Relaxed structures: Pnma NiGe(101) on F-43m CdSe(110)

3 cells of NiGe(101) on 3 of CdSe(110), with [10-1] along [1-1-2]; the film is strained by +3.0% and −4.7% in the plane and −0.5% along its normal. The learned potential PET-MAD placed the film on the substrate, for up to three pairs of terminations. DFT then relaxed up to 6 Å on each side of the interface, with the rest of the substrate held and the rest of the film rigid, and the same atoms of each slab alone.

The interface (33 Cd, 36 Ge, 36 Ni and 33 Se atoms), relaxed in r2SCAN+rVV10:
138
Lattice="4.3211 6.1109 0 -8.6421 6.1109 0 0 0 48" pbc="T T F"
Se -2.155 1.693 7.04
Se -6.476 7.804 7.04
Se -2.155 7.804 7.04
Cd 0.005 0.479 7.772
Cd -4.316 6.59 7.772
Cd 0.005 6.59 7.772
Cd -2.156 3.071 9.264
Cd 2.165 3.071 9.264
Cd -2.156 9.182 9.264
Se -4.318 4.598 9.434
Se 0.003 4.598 9.434
Se -4.318 10.708 9.434
Se -2.156 1.574 11.502
Se -6.477 7.685 11.502
Se -2.156 7.685 11.502
Cd 0.005 0.041 11.591
Cd -4.316 6.152 11.591
Cd 0.005 6.152 11.591
Cd -2.16 3.055 13.697
Cd 2.16 3.055 13.697
Se -4.321 4.583 13.697
Se 0 4.583 13.697
Cd -2.16 9.166 13.697
Se -4.321 10.694 13.697
Cd 0 0 15.857
Se -2.161 1.528 15.857
Cd -4.321 6.111 15.857
Cd 0 6.111 15.857
Se -6.482 7.639 15.857
Se -2.161 7.639 15.857
Cd -2.16 3.055 18.017
Cd 2.16 3.055 18.017
Se -4.321 4.583 18.017
Se 0 4.583 18.017
Cd -2.16 9.166 18.017
Se -4.321 10.694 18.017
Cd 0 0 20.178
Se -2.16 1.528 20.178
Cd -4.321 6.111 20.178
Cd 0 6.111 20.178
Se -6.482 7.639 20.178
Se -2.161 7.639 20.178
Cd -2.16 3.055 22.339
Cd 2.16 3.055 22.339
Se -4.321 4.583 22.339
Se 0 4.583 22.339
Cd -2.16 9.166 22.339
Se -4.321 10.694 22.339
Cd 0 0.057 24.449
Cd -0.051 6.242 24.388
Se -2.171 1.566 24.538
Se -6.446 7.615 24.457
Se -2.273 7.623 24.494
Cd -4.358 5.999 24.568
Se 0.012 4.532 26.404
Cd -6.417 9.22 26.533
Se -4.512 4.363 26.646
Cd -2.184 3.132 26.692
Se -4.343 10.84 26.669
Cd -2.427 9.028 26.756
Se -2.402 7.051 28.521
Cd 0.2 5.917 28.559
Se -6.37 7.858 28.725
Cd -4.714 5.569 28.989
Cd -8.145 5.855 28.999
Se -2.374 1.9 29.074
Ge -3.586 9.398 30.67
Ni -0.973 1.003 30.782
Ni -3.626 2.956 30.781
Ge 2.26 5.111 30.76
Ni -3.05 7.099 30.812
Ni -5.876 8.945 30.8
Ni -6.48 4.998 30.865
Ge -0.69 7.239 30.923
Ni -0.042 4.997 31.009
Ge 0.458 2.768 31.483
Ge -2.342 4.832 31.475
Ge -5.259 6.828 31.63
Ge -7.936 6.211 32.224
Ge -4.944 4.151 32.304
Ge -2.129 2.179 32.401
Ge -2.423 7.903 33.004
Ge -5.277 9.863 32.953
Ge 0.509 5.838 33.118
Ni 2.814 6.049 33.138
Ni -2.955 10.161 33.148
Ni -0.834 3.985 33.244
Ni -3.646 5.984 33.203
Ni -6.636 8.03 33.177
Ni -0.067 8.111 33.189
Ni 1.567 4.271 34.596
Ni -7.856 6.256 34.627
Ni -1.343 6.325 34.596
Ni -4.22 8.353 34.587
Ni -2.094 2.168 34.707
Ge 0.244 2.416 34.743
Ni -4.983 4.211 34.657
Ge -5.526 6.491 34.726
Ge -2.647 4.454 34.759
Ge 2.86 6.102 35.48
Ge -0.045 8.15 35.507
Ge -2.919 10.191 35.476
Ge 0.2 5.428 36.192
Ge -2.68 7.465 36.192
Ge -5.561 9.502 36.192
Ge -1.51 3.01 36.96
Ni 0.824 3.256 37.007
Ge -4.391 5.047 36.96
Ni -2.057 5.293 37.007
Ge -7.272 7.084 36.96
Ni -4.938 7.33 37.007
Ni 1.495 7.255 37.065
Ni -1.385 9.292 37.065
Ni -4.266 11.329 37.065
Ni -0.438 1.47 38.452
Ni -3.319 3.506 38.452
Ni -6.199 5.543 38.452
Ni 0.24 5.482 38.509
Ni -2.641 7.519 38.509
Ni -5.521 9.556 38.509
Ge 2.555 5.7 38.635
Ge -0.325 7.737 38.635
Ge -3.206 9.774 38.635
Ge 0.852 3.289 39.363
Ge -2.029 5.326 39.363
Ge -4.91 7.363 39.363
Ge -1.792 2.612 40.176
Ge -4.672 4.649 40.176
Ge -7.553 6.686 40.176
Ni 3.124 6.509 40.723
Ni 0.244 8.546 40.723
Ni -2.637 10.583 40.723
Ni -0.505 4.426 40.807
Ni -3.386 6.463 40.807
Ni -6.266 8.5 40.807
Ge 0.806 6.286 40.972
Ge -2.074 8.323 40.972
Ge -4.955 10.36 40.972

The strained slab of Pnma NiGe(101) alone (36 Ge and 36 Ni atoms), relaxed in r2SCAN+rVV10:
72
Lattice="4.3211 6.1109 0 -8.6421 6.1109 0 0 0 24" pbc="T T F"
Ge 2.241 5.258 6.861
Ge -0.639 7.295 6.861
Ge -3.52 9.332 6.861
Ni -0.774 0.993 7.043
Ni -3.655 3.03 7.043
Ni -6.535 5.067 7.043
Ni -0.078 5.034 7.077
Ni -2.958 7.071 7.077
Ni -5.839 9.108 7.077
Ge 0.52 2.823 7.698
Ge -2.361 4.86 7.698
Ge -5.242 6.897 7.698
Ge -2.104 2.168 8.459
Ge -4.984 4.205 8.459
Ge -7.865 6.242 8.459
Ge 0.496 5.844 9.165
Ge -2.385 7.881 9.165
Ge -5.266 9.918 9.165
Ni 2.812 6.064 9.332
Ni -0.069 8.101 9.332
Ni -2.95 10.138 9.332
Ni -0.825 3.977 9.411
Ni -3.705 6.014 9.411
Ni -6.586 8.051 9.411
Ni -2.107 2.163 10.828
Ni -4.988 4.2 10.828
Ni 1.542 4.269 10.762
Ni -7.869 6.237 10.828
Ni -1.339 6.306 10.762
Ni -4.219 8.343 10.762
Ge 0.226 2.408 10.916
Ge -2.654 4.444 10.916
Ge -5.535 6.481 10.916
Ge 2.837 6.099 11.652
Ge -0.043 8.136 11.652
Ge -2.924 10.173 11.652
Ge 0.193 5.418 12.358
Ge -2.687 7.455 12.358
Ge -5.568 9.492 12.358
Ge -1.518 2.999 13.126
Ge -4.398 5.036 13.126
Ge -7.279 7.073 13.126
Ni 0.817 3.245 13.172
Ni -2.064 5.282 13.172
Ni 1.488 7.245 13.231
Ni -4.945 7.319 13.172
Ni -1.392 9.282 13.231
Ni -4.273 11.319 13.231
Ni -0.445 1.459 14.618
Ni -3.326 3.496 14.618
Ni -6.207 5.533 14.618
Ni 0.233 5.472 14.675
Ni -2.648 7.508 14.675
Ni -5.529 9.546 14.675
Ge 2.548 5.69 14.801
Ge -0.332 7.727 14.801
Ge -3.213 9.764 14.801
Ge 0.845 3.278 15.528
Ge -2.036 5.315 15.528
Ge -4.917 7.352 15.528
Ge -1.799 2.602 16.341
Ge -4.68 4.639 16.341
Ge -7.56 6.676 16.341
Ni 3.117 6.498 16.888
Ni 0.237 8.535 16.888
Ni -2.644 10.572 16.888
Ni -0.512 4.416 16.972
Ni -3.393 6.453 16.972
Ni -6.274 8.489 16.972
Ge 0.799 6.275 17.138
Ge -2.082 8.312 17.138
Ge -4.962 10.349 17.138

The interface (33 Cd, 36 Ge, 36 Ni and 33 Se atoms), relaxed in r2SCAN+rVV10:
138
Lattice="4.3211 6.1109 0 -8.6421 6.1109 0 0 0 48" pbc="T T F"
Se -2.155 1.693 6.877
Se -6.476 7.804 6.877
Se -2.155 7.804 6.877
Cd 0.005 0.479 7.609
Cd -4.316 6.59 7.609
Cd 0.005 6.59 7.609
Cd -2.156 3.071 9.101
Cd 2.165 3.071 9.101
Cd -2.156 9.182 9.101
Se -4.318 4.598 9.271
Se 0.003 4.598 9.271
Se -4.318 10.708 9.271
Se -2.156 1.574 11.338
Se -6.477 7.685 11.338
Se -2.156 7.685 11.338
Cd 0.005 0.041 11.428
Cd -4.316 6.152 11.428
Cd 0.005 6.152 11.428
Cd -2.16 3.055 13.533
Cd 2.16 3.055 13.533
Se -4.321 4.583 13.533
Se 0 4.583 13.533
Cd -2.16 9.166 13.533
Se -4.321 10.694 13.533
Cd 0 0 15.694
Se -2.161 1.528 15.694
Cd -4.321 6.111 15.694
Cd 0 6.111 15.694
Se -6.482 7.639 15.694
Se -2.161 7.639 15.694
Cd -2.16 3.055 17.854
Cd 2.16 3.055 17.854
Se -4.321 4.583 17.854
Se 0 4.583 17.854
Cd -2.16 9.166 17.854
Se -4.321 10.694 17.854
Cd 0 0 20.015
Se -2.16 1.528 20.015
Cd -4.321 6.111 20.015
Cd 0 6.111 20.015
Se -6.482 7.639 20.015
Se -2.161 7.639 20.015
Cd -2.16 3.055 22.175
Cd 2.16 3.055 22.175
Se -4.321 4.583 22.175
Se 0 4.583 22.175
Cd -2.16 9.166 22.175
Se -4.321 10.694 22.175
Cd -0.048 0.058 24.31
Cd -4.27 6.148 24.281
Cd -0.053 6.125 24.313
Se -6.466 7.625 24.35
Se -2.152 7.701 24.324
Se 2.093 7.642 24.373
Se -0.149 4.383 26.281
Cd -2.073 9.428 26.327
Cd 2.199 3.213 26.37
Se -4.173 4.678 26.458
Se -4.286 10.779 26.511
Cd -2.25 2.794 26.746
Se -1.813 7.735 28.327
Cd -4.062 6.372 28.473
Cd -0.247 5.579 28.597
Se 2.068 7.041 28.69
Se 1.414 2.192 28.818
Cd -4.316 11.646 29.047
Ge -0.599 2.915 30.239
Ge -3.323 4.506 30.345
Ge -6.108 6.526 30.264
Ge -1.646 7.315 30.889
Ge -4.389 9.247 30.879
Ni 2.638 7.1 31.043
Ni 1.939 2.881 31.052
Ni -1.094 5.03 31.072
Ge 1.287 5.16 31.093
Ni -3.939 6.924 31.13
Ni -3.161 11.097 31.253
Ni -0.29 9.061 31.435
Ni 3.139 4.709 32.504
Ni 0.246 6.759 32.509
Ni -2.655 8.807 32.518
Ge 0.096 0.478 32.598
Ni -0.409 2.748 32.558
Ni -6.202 6.822 32.617
Ge -2.718 2.468 32.659
Ge -5.658 4.557 32.706
Ni -3.29 4.797 32.66
Ge 1.845 2.893 33.383
Ge -1.023 4.938 33.417
Ge -3.929 6.994 33.436
Ge 1.586 5.594 34.131
Ge -1.287 7.66 34.13
Ge -4.173 9.684 34.128
Ge -1.019 1.917 34.847
Ge -3.901 3.951 34.884
Ge -6.788 5.996 34.854
Ni 0.299 3.76 35.002
Ni -2.582 5.81 34.996
Ni 3.845 5.756 34.952
Ni 0.972 7.783 34.961
Ni -5.482 7.857 35.009
Ni -1.917 9.824 34.981
Ni 0.8 1.436 36.405
Ni -2.081 3.473 36.405
Ni -4.961 5.51 36.405
Ge 2.117 3.297 36.543
Ge -0.764 5.334 36.543
Ni 1.57 5.58 36.493
Ge -3.645 7.371 36.543
Ni -1.31 7.617 36.493
Ni -4.191 9.654 36.493
Ge 3.826 5.716 37.311
Ge 0.946 7.753 37.311
Ge -1.935 9.79 37.311
Ge -0.73 2.33 38.003
Ge -3.611 4.367 38.003
Ge -6.492 6.404 38.003
Ni 1.524 2.465 38.766
Ni -1.356 4.502 38.766
Ge 0.982 4.751 38.805
Ni -4.237 6.538 38.766
Ge -1.899 6.788 38.805
Ge -4.78 8.825 38.805
Ni 2.317 6.636 38.919
Ni -0.564 8.673 38.919
Ni -3.445 10.71 38.919
Ni 2.837 4.317 40.142
Ni -0.044 6.354 40.142
Ni -2.925 8.391 40.142
Ni -0.703 2.368 40.316
Ni -3.584 4.405 40.316
Ni -6.464 6.442 40.316
Ge 4.153 6.18 40.494
Ge 1.273 8.217 40.494
Ge -1.608 10.254 40.494
Ge 1.596 2.56 41.135
Ge -1.284 4.597 41.135
Ge -4.165 6.634 41.135

The strained slab of Pnma NiGe(101) alone (36 Ge and 36 Ni atoms), relaxed in r2SCAN+rVV10:
72
Lattice="4.3211 6.1109 0 -8.6421 6.1109 0 0 0 24" pbc="T T F"
Ge -0.501 2.644 6.582
Ge -3.377 4.681 6.582
Ge -6.261 6.72 6.582
Ge 1.255 5.123 7.182
Ge -1.627 7.158 7.182
Ge -4.51 9.195 7.183
Ni 1.792 2.834 7.403
Ni -1.082 4.87 7.404
Ni -3.966 6.906 7.403
Ni 2.574 6.985 7.562
Ni -0.309 9.023 7.56
Ni -3.192 11.061 7.562
Ni 3.11 4.694 8.793
Ni 0.23 6.731 8.796
Ni -2.65 8.766 8.793
Ge 0.113 0.453 8.895
Ge -2.767 2.491 8.887
Ge -5.649 4.528 8.888
Ni -0.436 2.732 8.957
Ni -3.317 4.77 8.957
Ni -6.197 6.807 8.957
Ge 1.838 2.894 9.706
Ge -1.042 4.93 9.706
Ge -3.923 6.967 9.705
Ge 1.585 5.592 10.404
Ge -1.295 7.629 10.403
Ge -4.175 9.665 10.403
Ge -1.028 1.896 11.156
Ge -3.908 3.933 11.156
Ge -6.788 5.97 11.157
Ni 0.288 3.756 11.309
Ni 3.841 5.725 11.258
Ni -2.592 5.794 11.308
Ni -5.472 7.831 11.308
Ni 0.96 7.762 11.258
Ni -1.921 9.8 11.257
Ni 0.79 1.411 12.7
Ni -2.091 3.447 12.7
Ni -4.971 5.484 12.7
Ge 2.107 3.272 12.838
Ge -0.774 5.309 12.838
Ni 1.56 5.555 12.788
Ge -3.655 7.346 12.838
Ni -1.321 7.592 12.788
Ni -4.201 9.629 12.788
Ge 3.816 5.69 13.606
Ge 0.935 7.727 13.606
Ge -1.945 9.764 13.606
Ge -0.74 2.305 14.298
Ge -3.621 4.342 14.298
Ge -6.502 6.379 14.298
Ni 1.514 2.439 15.061
Ni -1.367 4.476 15.061
Ge 0.972 4.726 15.1
Ni -4.247 6.513 15.061
Ge -1.909 6.763 15.1
Ge -4.79 8.8 15.1
Ni 2.307 6.611 15.214
Ni -0.574 8.648 15.214
Ni -3.455 10.685 15.214
Ni 2.827 4.292 16.437
Ni -0.054 6.329 16.437
Ni -2.935 8.366 16.437
Ni -0.713 2.343 16.611
Ni -3.594 4.38 16.611
Ni -6.475 6.417 16.611
Ge 4.143 6.155 16.789
Ge 1.262 8.191 16.789
Ge -1.618 10.229 16.789
Ge 1.586 2.535 17.43
Ge -1.295 4.572 17.43
Ge -4.175 6.609 17.43
